Relaxed surfaces of Si3C (P-4m2)

Miller indices refer to the conventional cell with roughly a = 3.4 Å, c = 5.0 Å. A slab's termination, or an adsorbate's site, needn't be the most stable one. Unless it was free, the lattice is the bulk crystal's, which may come from another functional.

A (101) slab with N added as an adsorbate (6 C, 1 N and 18 Si atoms), relaxed in RPBE with the first 12 atoms held:
25
Lattice="6.9258 0 0 3.4629 6.1227 0 0 0 20.2811" pbc="T T F"
Si 6.927 5.033 5.498
Si 3.463 5.052 5.487
C 5.199 5.807 5.579
C 8.654 5.808 5.579
Si 3.465 2.842 6.306
Si 6.928 2.823 6.294
Si 1.736 1.272 6.586
Si 5.194 1.273 6.586
C 1.731 0.856 8.466
C 5.194 0.856 8.466
Si 3.463 3.917 8.466
Si 6.926 3.917 8.466
Si 3.463 0.055 8.889
Si 6.925 0.022 9.182
Si 1.738 2.616 9.349
Si 5.188 2.616 9.349
Si 6.924 5.891 11.15
C 1.742 2.612 11.237
C 5.188 2.61 11.237
Si 3.465 1.941 11.991
Si 6.928 2.06 12.037
Si 3.465 5.672 12.04
Si 5.501 4.316 12.067
Si 8.353 4.318 12.066
N 6.927 3.603 13.004

A (111) slab with Si7 beyond the crystal's formula (5 C and 22 Si atoms), relaxed in r2SCAN:
27
Lattice="4.8492 0 0 2.4246 5.5569 0 0 0 29.877" pbc="T T F"
Si 4.107 4.139 7.419
Si 0.37 0.339 8.295
Si 5.645 4.959 9.043
Si 2.707 3.532 9.257
Si 1.602 1.54 9.971
C 2.574 0.041 10.743
Si 3.685 4.242 11.248
Si 5.032 2.393 11.57
Si 3.866 0.482 12.114
C 2.572 4.591 12.812
Si 6.187 3.17 13.4
Si 2.608 1.322 13.825
Si 3.804 5.012 14.296
C 5.001 3.575 14.938
Si 3.804 2.138 15.581
Si 0.183 0.27 16.052
Si 6.187 3.98 16.477
C 2.572 2.559 17.065
Si 1.441 1.111 17.763
Si 5.032 4.756 18.307
Si 3.685 2.907 18.629
C 4.998 1.552 19.134
Si 4.026 0.052 19.906
Si 2.707 3.617 20.62
Si 5.645 2.191 20.834
Si 2.795 1.254 21.582
Si 4.107 3.01 22.458

A (111) slab with Si10 beyond the crystal's formula (8 C and 34 Si atoms), relaxed in r2SCAN:
42
Lattice="4.8492 0 0 0 11.1138 0 0 0 25.5137" pbc="T T F"
Si 1.625 0.201 7.382
Si 3.795 4.468 7.474
Si 3.646 1.909 7.643
Si 1.933 8.96 7.856
Si 2.429 6.531 8.166
C 0.126 0.834 8.572
Si 0.69 5.077 9.003
Si 3.466 10.705 9.116
Si 2.434 3.541 9.278
Si 0.153 8.948 9.334
Si 1.331 1.488 9.919
Si 3.839 7.074 10.002
C 2.457 0.09 10.692
C 4.798 5.577 10.718
Si 3.527 4.218 11.229
Si 1.194 9.818 11.232
Si 0.039 2.397 11.609
Si 2.454 7.927 11.609
Si 3.673 0.522 12.139
Si 1.217 6.043 12.112
C 2.391 4.633 12.757
C 0.001 10.19 12.757
Si 1.217 3.223 13.402
Si 3.673 8.744 13.375
Si 2.454 1.339 13.904
Si 0.039 6.868 13.904
Si 3.527 5.048 14.285
Si 1.194 10.562 14.282
C 4.798 3.688 14.795
C 2.457 9.175 14.822
Si 3.839 2.191 15.512
Si 1.331 7.777 15.595
Si 0.153 0.318 16.18
Si 2.434 5.724 16.235
Si 3.466 9.674 16.398
Si 0.69 4.189 16.511
C 0.126 8.432 16.942
Si 2.429 2.734 17.348
Si 1.933 0.306 17.658
Si 3.646 7.356 17.87
Si 3.795 4.797 18.039
Si 1.625 9.064 18.131

A (111) slab with Si9 beyond the crystal's formula (4 C and 21 Si atoms), relaxed in r2SCAN:
25
Lattice="4.8492 0 0 2.4246 5.5569 0 0 0 27.6953" pbc="T T F"
Si 3.518 2.485 7.07
Si 4.105 4.68 7.59
Si 5.07 0.96 8.205
Si 5.857 5.058 9.092
Si 2.679 3.482 9.27
Si 1.649 1.53 10.016
C 2.628 0.045 10.748
Si 3.77 4.232 11.208
Si 5.083 2.391 11.604
Si 3.904 0.488 12.128
C 2.63 4.596 12.773
Si 1.406 3.189 13.406
Si 2.663 1.325 13.848
Si 3.831 5.019 14.289
C 5.054 3.611 14.923
Si 3.904 2.163 15.567
Si 0.234 0.259 16.091
Si 6.195 3.976 16.488
C 2.628 2.605 16.947
Si 1.649 1.12 17.679
Si 5.103 4.726 18.426
Si 3.432 3.149 18.604
Si 5.07 1.69 19.49
Si 1.68 3.528 20.105
Si 3.518 0.165 20.625

A (111) slab (14 C and 42 Si atoms), relaxed in r2SCAN:
56
Lattice="4.8492 0 0 0 11.1138 0 0 0 28.9914" pbc="T T F"
Si 0.771 8.312 7.08
Si 3.52 0.396 7.297
Si 1.939 3.376 7.682
Si 4.285 3.99 7.851
C 2.239 1.634 8.223
C 0.208 7.321 8.376
Si 0.723 0.54 8.674
Si 2.363 9.988 8.737
Si 4.156 5.931 9.182
Si 3.589 2.384 9.456
Si 1.537 7.939 9.543
C 4.696 1.039 10.306
C 2.582 6.519 10.298
Si 3.449 10.732 10.741
Si 1.01 5.331 10.771
Si 2.303 3.433 11.074
Si 0.051 8.932 11.102
Si 1.162 1.503 11.654
Si 3.704 7.082 11.768
C 2.338 0.052 12.327
C 4.815 5.629 12.437
Si 3.515 4.235 12.926
Si 1.096 9.779 12.957
Si 4.776 2.372 13.357
Si 2.366 7.936 13.42
Si 3.559 0.494 13.82
Si 1.154 6.053 13.902
C 2.367 4.633 14.496
C 4.757 10.19 14.496
Si 1.154 3.213 15.089
Si 3.559 8.772 15.172
Si 2.366 1.329 15.572
Si 4.776 6.893 15.635
Si 1.096 10.6 16.034
Si 3.515 5.03 16.065
C 4.815 3.636 16.554
C 2.338 9.213 16.665
Si 3.704 2.183 17.224
Si 1.162 7.763 17.337
Si 0.051 0.333 17.89
Si 2.303 5.833 17.917
Si 1.01 3.934 18.22
Si 3.449 9.647 18.251
C 2.582 2.747 18.693
C 4.696 8.227 18.685
Si 1.537 1.327 19.449
Si 3.589 6.881 19.535
Si 4.156 3.334 19.809
Si 0.723 8.726 20.317
Si 2.363 10.391 20.254
C 0.208 1.945 20.615
C 2.239 7.631 20.768
Si 4.285 5.275 21.141
Si 1.939 5.89 21.309
Si 3.52 8.869 21.694
Si 0.771 0.954 21.912

A (101) slab (5 C and 15 Si atoms), relaxed in r2SCAN with the first 4 atoms held:
20
Lattice="3.4289 0 0 0 6.0628 0 0 0 25.8713" pbc="T T F"
Si 0 2.184 12.516
C 1.714 5.216 12.516
Si 0 6.053 13.09
Si 1.714 3.409 13.356
Si 0 2.959 6.897
C 1.714 2.213 6.958
Si 0 5.195 7.461
Si 1.714 0.599 7.875
Si 0 4.13 9.57
C 1.714 0.94 9.78
Si 0 1.871 10.204
Si 1.714 5.265 10.611
C 1.714 3.329 15.24
Si 0 0.224 15.45
Si 0 4.025 15.956
Si 1.714 1.596 16.087
C 1.714 2.026 17.975
Si 0 2.978 18.096
Si 0 5.192 18.617
Si 1.714 0.446 19.066

A (114) slab (10 C and 30 Si atoms), relaxed in r2SCAN:
40
Lattice="4.8492 0 0 0 10.9114 0 0 0 24.4123" pbc="T T F"
Si 4.3 6.409 7.007
Si 1.622 10.132 7.518
C 2.409 0.855 7.571
Si 1.871 2.575 7.848
Si 2.653 4.82 8.026
Si 3.337 8.371 7.99
C 4.811 9.717 8.379
Si 3.857 0.454 8.707
Si 0.939 6.208 8.921
Si 0.116 2.387 9.319
C 2.251 7.646 9.475
Si 1.212 9.214 9.862
Si 3.568 4.063 10.093
C 4.777 5.557 10.491
Si 2.512 0.119 10.556
Si 3.557 7.092 10.833
Si 1.225 1.869 11.297
C 2.424 3.426 11.613
Si 4.749 8.882 11.688
Si 1.159 4.963 11.896
Si 3.584 10.667 12.516
Si 2.324 6.748 12.724
C 4.849 1.292 12.799
Si 3.65 2.849 13.116
Si 1.133 8.538 13.579
Si 0.088 4.599 13.856
C 2.353 10.073 13.921
Si 1.143 0.655 14.319
Si 3.637 6.416 14.55
C 4.676 7.984 14.937
Si 2.541 2.331 15.093
Si 3.364 9.422 15.492
Si 1.432 4.264 15.705
C 2.386 5.913 16.033
Si 0.912 7.259 16.422
Si 0.229 10.81 16.386
Si 4.296 2.144 16.564
C 4.834 3.864 16.841
Si 4.047 5.498 16.894
Si 1.875 9.221 17.405

A (110) slab (12 C and 36 Si atoms), relaxed in r2SCAN:
48
Lattice="4.8492 0 0 0 10.0001 0 0 0 28.2676" pbc="T T F"
Si 3.487 0.508 6.893
C 2.332 1.848 7.709
Si 0.918 6.906 7.952
Si 0.519 1.46 8.133
Si 3.278 3.252 8.423
Si 3.053 8.288 8.531
Si 2.184 5.157 9.032
Si 2.256 0.393 9.136
C 4.675 2.561 9.541
C 4.612 7.531 9.494
Si 1.268 8.349 10.41
Si 1.211 3.536 10.483
Si 3.506 6.366 10.524
Si 3.512 1.501 10.664
Si 0.084 9.976 11.597
Si 4.829 4.983 11.723
C 2.378 2.543 11.805
C 2.388 7.405 11.76
Si 3.68 8.461 12.837
Si 1.165 1.502 12.929
Si 3.619 3.527 12.987
Si 1.185 6.449 12.954
Si 2.463 9.994 14.039
C 0.008 7.49 14.114
C 4.841 2.49 14.153
Si 2.386 4.994 14.229
Si 3.664 1.449 15.313
Si 3.685 6.502 15.339
Si 1.23 8.527 15.281
Si 1.169 3.461 15.431
C 2.461 2.405 16.508
C 2.472 7.543 16.463
Si 0.02 9.983 16.545
Si 4.765 4.976 16.67
Si 1.337 6.501 17.603
Si 1.343 1.366 17.744
Si 3.638 8.536 17.784
Si 3.581 3.349 17.858
C 0.175 7.561 18.727
C 0.237 2.53 18.773
Si 2.593 5.393 19.131
Si 2.665 0.156 19.236
Si 1.796 3.288 19.736
Si 1.572 8.252 19.845
Si 4.331 6.46 20.135
Si 3.931 1.906 20.316
C 2.517 6.848 20.559
Si 1.362 5.508 21.375

A (113) slab (16 C and 48 Si atoms), relaxed in r2SCAN:
64
Lattice="4.8492 0 0 0 17.6532 0 0 0 24.7078" pbc="T T F"
Si 4.34 17.276 6.718
Si 3.63 1.539 7.769
C 4.603 3.099 7.916
Si 0.074 7.055 7.856
C 2.444 11.959 7.905
Si 1.892 13.686 7.985
Si 2.678 15.925 7.958
Si 4.095 4.833 8.078
Si 1.657 10.328 8.052
Si 3.381 8.706 8.721
Si 0.966 17.412 8.665
C 2.208 1.265 8.981
C 0.012 10.069 9.009
Si 1.183 2.878 9.093
Si 3.882 11.725 9.103
Si 2.282 4.869 9.464
Si 0.143 13.717 9.472
Si 1.007 6.71 10.01
Si 3.611 15.475 10.078
C 2.336 8.156 10.326
C 4.81 16.991 10.291
Si 3.598 0.912 10.433
Si 1.264 9.752 10.525
Si 4.772 2.819 10.997
Si 2.545 11.64 10.982
Si 3.487 4.667 11.492
Si 1.258 13.47 11.504
C 4.729 6.216 11.646
C 2.457 15.045 11.645
Si 1.207 16.603 11.749
Si 3.543 7.779 11.784
Si 2.35 0.846 12.338
Si 4.774 9.649 12.37
Si 1.119 2.716 12.924
Si 3.631 11.546 12.959
C 2.304 4.28 13.062
C 0.033 13.104 13.063
Si 1.063 5.829 13.216
Si 3.682 14.679 13.203
Si 2.347 7.676 13.711
Si 0.12 16.508 13.726
Si 3.689 0.744 14.182
Si 1.173 9.584 14.274
C 4.761 2.339 14.382
C 2.386 11.157 14.417
Si 1.186 12.673 14.63
Si 3.432 3.785 14.698
Si 4.706 5.626 15.244
Si 2.567 14.431 15.236
Si 3.607 7.617 15.615
Si 1.457 16.423 15.605
C 2.437 0.426 15.699
C 4.633 9.23 15.727
Si 0.957 1.789 15.987
Si 3.391 10.737 16.043
Si 1.67 5.662 16.63
Si 4.081 0.167 16.656
Si 4.317 14.462 16.722
C 2.178 7.396 16.791
Si 0.254 12.223 16.75
C 0.02 16.19 16.803
Si 2.499 3.44 16.852
Si 1.206 8.956 16.939
Si 1.916 10.873 17.99
